Relaxed structures from a DFT study of the ligand transfer F* + CCl4 → Cl* + CFCl3, which hands Cl to a top Al atom (originally bonded to 6 F) on α-AlF3(01-12) at its sixfold site

They can include metastable forms and reference structures, such as a clean host or a free molecule. Learned potentials proposed many of the starting structures, and made any amorphous part.

A slab (48 Al, 1 C, 4 Cl and 144 F atoms), relaxed in r2SCAN+rVV10 with the first 56 atoms held:
197
Lattice="13.872 0 0 0.5614 13.8607 0 0 0 27.5" pbc="T T F"
F 6.68 0.451 6
F 13.616 0.451 6.001
F 3.353 3.916 6
F 10.285 3.914 6.001
F 6.958 7.379 6.001
F 13.898 7.383 6
F 3.633 10.847 6
F 10.57 10.849 6
F 1.965 0.369 7.363
F 8.901 0.369 7.363
F 3.991 1.794 7.396
F 10.927 1.794 7.397
F 5.574 3.834 7.363
F 12.509 3.834 7.362
F 0.663 5.26 7.395
F 7.6 5.259 7.396
F 2.246 7.3 7.363
F 9.181 7.299 7.362
F 4.272 8.725 7.396
F 11.207 8.725 7.395
F 5.854 10.765 7.363
F 12.791 10.765 7.363
F 0.944 12.19 7.396
F 7.88 12.19 7.396
Al 0.153 0.141 7.579
Al 7.089 0.141 7.579
Al 3.762 3.606 7.579
Al 10.697 3.606 7.58
Al 0.434 7.072 7.579
Al 7.37 7.071 7.579
Al 4.042 10.536 7.579
Al 10.978 10.537 7.579
Al 3.605 0.18 7.966
Al 10.541 0.18 7.967
Al 0.277 3.646 7.966
Al 7.214 3.645 7.967
Al 3.886 7.111 7.966
Al 10.822 7.111 7.965
Al 0.559 10.576 7.966
Al 7.494 10.576 7.966
F 6.93 1.913 8.076
F 13.866 1.913 8.076
F 2.002 3.298 8.083
F 8.938 3.297 8.086
F 3.603 5.378 8.076
F 10.539 5.378 8.075
F 5.611 6.763 8.085
F 12.546 6.763 8.082
F 7.211 8.843 8.075
F 14.147 8.843 8.077
F 2.283 10.227 8.084
F 9.219 10.228 8.083
F 3.883 12.308 8.076
F 10.819 12.308 8.077
F 5.891 13.693 8.084
F 12.827 13.693 8.084
F 4.14 3.339 9.423
F 11.078 3.337 9.419
F 0.813 6.801 9.422
F 7.749 6.804 9.422
F 4.424 10.268 9.419
F 1.095 13.734 9.422
F 8.029 13.735 9.423
F 11.341 10.286 9.455
F 3.29 0.606 9.614
F 10.227 0.59 9.618
F 6.898 4.071 9.614
F 13.838 4.069 9.615
F 3.574 7.534 9.616
F 10.511 7.531 9.615
F 7.198 11.003 9.617
F 14.117 11 9.614
F 5.454 0.599 10.872
F 12.393 0.594 10.871
F 0.668 2.015 10.88
F 7.601 2.018 10.876
F 2.131 4.062 10.878
F 9.064 4.064 10.872
F 4.278 5.481 10.883
F 11.214 5.478 10.874
F 5.739 7.528 10.877
F 12.677 7.522 10.88
F 0.957 8.941 10.876
F 7.887 8.947 10.88
F 2.411 10.991 10.866
F 9.355 10.999 10.932
F 4.556 12.413 10.876
F 11.49 12.404 10.936
Al 0.271 0.274 11.138
Al 7.206 0.278 11.138
Al 3.882 3.742 11.139
Al 10.817 3.741 11.133
Al 0.556 7.205 11.139
Al 7.492 7.208 11.138
Al 4.162 10.673 11.133
Al 11.103 10.665 11.209
Al 3.742 0.28 11.349
Al 7.352 3.746 11.348
Al 0.699 10.671 11.345
Al 10.679 0.279 11.352
Al 0.417 3.743 11.35
Al 4.026 7.211 11.351
Al 10.962 7.205 11.351
Al 7.636 10.677 11.354
F 3.495 2.043 11.615
F 10.427 2.045 11.602
F 5.598 3.421 11.612
F 12.535 3.42 11.61
F 7.101 5.509 11.613
F 14.042 5.506 11.616
F 2.274 6.884 11.612
F 9.206 6.879 11.611
F 3.777 8.974 11.613
F 10.71 8.956 11.627
F 12.831 10.334 11.618
F 5.879 10.352 11.601
F 7.377 12.442 11.616
F 14.324 12.436 11.613
F 2.551 13.817 11.612
F 9.482 13.825 11.616
F 13.839 0.742 12.875
F 6.887 0.754 12.869
F 3.577 4.208 12.877
F 10.509 4.204 12.866
F 7.182 7.673 12.874
F 14.123 7.672 12.876
F 3.845 11.139 12.864
F 10.844 11.066 12.972
F 4.129 0.004 13.069
F 11.084 0.037 13.063
F 0.811 3.47 13.068
F 7.74 3.471 13.067
F 4.418 6.941 13.071
F 11.35 6.919 13.069
F 1.1 10.395 13.062
F 8.019 10.397 13.068
F 6.003 11.043 14.341
F 2.119 0.626 14.435
F 9.049 0.67 14.393
F 4.265 2.141 14.403
F 11.222 2.147 14.389
F 5.73 4.096 14.429
F 12.671 4.101 14.413
F 0.949 5.605 14.408
F 7.874 5.607 14.401
F 2.404 7.564 14.42
F 9.331 7.562 14.432
F 11.467 9.038 14.442
F 4.565 9.073 14.42
F 12.969 11.023 14.443
F 1.222 12.538 14.397
F 8.158 12.554 14.407
Al 0.373 0.413 14.523
Al 7.311 0.427 14.512
Al 3.987 3.878 14.524
Al 10.926 3.874 14.51
Al 0.66 7.342 14.523
Al 7.591 7.347 14.522
Al 4.273 10.812 14.507
Al 11.219 10.787 14.7
Al 3.887 0.395 14.913
Al 10.816 0.413 14.889
Al 0.56 3.861 14.909
Al 7.499 3.864 14.909
Al 4.168 7.327 14.913
Al 11.102 7.307 14.91
Al 0.855 10.789 14.892
Al 7.749 10.804 14.887
F 5.687 0.095 15.091
F 12.621 0.093 15.104
F 0.251 2.061 15.127
F 7.178 2.067 15.137
F 9.298 3.544 15.083
F 2.36 3.554 15.098
F 3.859 5.525 15.129
F 10.791 5.509 15.112
F 5.967 7.014 15.101
F 12.909 7.01 15.099
F 0.535 8.987 15.133
F 7.448 8.994 15.127
F 2.651 10.473 15.07
F 9.521 10.5 15.119
F 4.147 12.452 15.134
F 11.04 12.51 15.074
F 7.361 11.236 16.449
F 3.615 0.825 16.495
F 10.518 0.863 16.467
F 0.274 4.28 16.492
F 7.226 4.291 16.493
F 10.803 7.628 16.515
F 3.875 7.74 16.497
F 0.646 11.203 16.492
Cl 11.85 10.469 17.131
Cl 9.888 12.401 18.117
Cl 9.266 9.576 18.284
C 10.495 10.791 18.398
Cl 11.333 10.697 19.938

A slab (48 Al, 1 C, 4 Cl and 144 F atoms), relaxed in r2SCAN+rVV10 with the first 56 atoms held:
197
Lattice="13.872 0 0 0.5614 13.8607 0 0 0 27.5" pbc="T T F"
F 6.68 0.451 6
F 13.616 0.451 6.001
F 3.353 3.916 6
F 10.285 3.914 6.001
F 6.958 7.379 6.001
F 13.898 7.383 6
F 3.633 10.847 6
F 10.57 10.849 6
F 1.965 0.369 7.363
F 8.901 0.369 7.363
F 3.991 1.794 7.396
F 10.927 1.794 7.397
F 5.574 3.834 7.363
F 12.509 3.834 7.362
F 0.663 5.26 7.395
F 7.6 5.259 7.396
F 2.246 7.3 7.363
F 9.181 7.299 7.362
F 4.272 8.725 7.396
F 11.207 8.725 7.395
F 5.854 10.765 7.363
F 12.791 10.765 7.363
F 0.944 12.19 7.396
F 7.88 12.19 7.396
Al 0.153 0.141 7.579
Al 7.089 0.141 7.579
Al 3.762 3.606 7.579
Al 10.697 3.606 7.58
Al 0.434 7.072 7.579
Al 7.37 7.071 7.579
Al 4.042 10.536 7.579
Al 10.978 10.537 7.579
Al 3.605 0.18 7.966
Al 10.541 0.18 7.967
Al 0.277 3.646 7.966
Al 7.214 3.645 7.967
Al 3.886 7.111 7.966
Al 10.822 7.111 7.965
Al 0.559 10.576 7.966
Al 7.494 10.576 7.966
F 6.93 1.913 8.076
F 13.866 1.913 8.076
F 2.002 3.298 8.083
F 8.938 3.297 8.086
F 3.603 5.378 8.076
F 10.539 5.378 8.075
F 5.611 6.763 8.085
F 12.546 6.763 8.082
F 7.211 8.843 8.075
F 14.147 8.843 8.077
F 2.283 10.227 8.084
F 9.219 10.228 8.083
F 3.883 12.308 8.076
F 10.819 12.308 8.077
F 5.891 13.693 8.084
F 12.827 13.693 8.084
F 4.138 3.339 9.423
F 11.078 3.339 9.422
F 0.811 6.805 9.424
F 7.752 6.799 9.416
F 4.42 10.27 9.422
F 11.358 10.268 9.424
F 1.095 13.735 9.421
F 8.013 13.747 9.453
F 3.313 0.603 9.62
F 10.233 0.603 9.616
F 6.896 4.059 9.615
F 13.834 4.071 9.614
F 3.569 7.534 9.614
F 10.511 7.535 9.615
F 7.181 11.004 9.613
F 14.117 10.999 9.615
F 5.466 0.601 10.944
F 12.397 0.599 10.876
F 0.667 2.017 10.879
F 7.601 2.007 10.917
F 2.127 4.065 10.872
F 9.064 4.058 10.869
F 4.273 5.481 10.882
F 11.211 5.482 10.88
F 5.736 7.525 10.866
F 12.674 7.528 10.882
F 0.948 8.946 10.882
F 7.886 8.944 10.862
F 2.41 10.991 10.876
F 9.35 10.992 10.873
F 4.561 12.411 10.888
F 11.504 12.408 10.882
Al 0.275 0.277 11.137
Al 3.877 3.741 11.139
Al 10.815 3.741 11.137
Al 0.554 7.207 11.141
Al 7.489 7.205 11.128
Al 4.164 10.672 11.139
Al 11.1 10.673 11.141
Al 7.217 0.27 11.204
Al 0.415 3.746 11.349
Al 7.349 3.74 11.345
Al 4.024 7.21 11.349
Al 7.635 10.671 11.342
Al 3.746 0.279 11.362
Al 10.686 0.278 11.352
Al 10.96 7.21 11.352
Al 0.697 10.675 11.35
F 3.486 2.045 11.616
F 10.434 2.042 11.615
F 5.593 3.425 11.612
F 12.533 3.423 11.611
F 7.102 5.506 11.6
F 14.038 5.509 11.615
F 2.271 6.886 11.612
F 9.206 6.887 11.608
F 3.776 8.972 11.613
F 10.711 8.974 11.617
F 5.881 10.343 11.606
F 12.816 10.349 11.614
F 7.386 12.424 11.631
F 14.32 12.438 11.613
F 2.551 13.815 11.605
F 9.505 13.801 11.618
F 13.847 0.742 12.874
F 3.562 4.208 12.874
F 10.505 4.214 12.87
F 7.178 7.68 12.853
F 14.125 7.671 12.879
F 3.846 11.13 12.874
F 10.791 11.138 12.881
F 6.97 0.692 12.967
F 4.105 0.004 13.082
F 11.086 0.004 13.07
F 0.809 3.475 13.067
F 7.746 3.465 13.055
F 4.413 6.94 13.069
F 11.351 6.94 13.072
F 1.082 10.401 13.069
F 8.043 10.384 13.055
F 7.891 5.604 14.301
F 2.117 0.63 14.444
F 9.087 0.649 14.438
F 4.253 2.147 14.425
F 11.216 2.151 14.393
F 5.719 4.105 14.394
F 12.665 4.109 14.4
F 0.939 5.61 14.419
F 2.405 7.562 14.435
F 9.339 7.553 14.426
F 4.556 9.068 14.427
F 11.476 9.076 14.421
F 6.007 11.029 14.357
F 12.941 11.027 14.431
F 1.224 12.534 14.401
F 8.158 12.509 14.449
Al 0.379 0.412 14.522
Al 3.977 3.88 14.519
Al 10.924 3.883 14.514
Al 0.661 7.347 14.529
Al 7.595 7.326 14.493
Al 4.269 10.807 14.52
Al 11.195 10.816 14.533
Al 7.349 0.403 14.687
Al 3.883 0.392 14.923
Al 10.834 0.406 14.908
Al 0.55 3.862 14.908
Al 7.492 3.884 14.862
Al 4.175 7.32 14.916
Al 11.103 7.327 14.917
Al 0.84 10.793 14.911
Al 7.76 10.763 14.878
F 5.658 0.093 15.081
F 12.63 0.08 15.091
F 0.242 2.061 15.12
F 7.17 2.112 15.134
F 2.349 3.563 15.101
F 9.293 3.564 15.086
F 3.856 5.522 15.131
F 10.8 5.524 15.134
F 5.976 6.99 15.08
F 12.904 7.026 15.098
F 0.532 8.993 15.132
F 7.457 8.967 15.082
F 2.639 10.48 15.089
F 9.568 10.487 15.11
F 4.142 12.444 15.143
F 11.077 12.463 15.145
F 7.225 4.44 16.417
F 3.599 0.807 16.51
F 10.617 0.86 16.496
F 0.243 4.269 16.49
F 3.903 7.729 16.503
F 10.814 7.737 16.502
F 7.392 11.072 16.472
F 0.563 11.217 16.494
Cl 8.374 13.538 17.173
Cl 8.162 2.46 18.096
C 8.102 0.812 18.631
Cl 9.587 0.292 19.389
Cl 6.73 0.553 19.7

A molecule (1 C, 3 Cl and 1 F atoms), relaxed in r2SCAN+rVV10:
5
pbc="F F F"
F 0.321 -0.141 -1.361
C 0.015 -0.007 -0.065
Cl 0.2 1.695 0.378
Cl 1.12 -1.016 0.877
Cl -1.657 -0.531 0.171
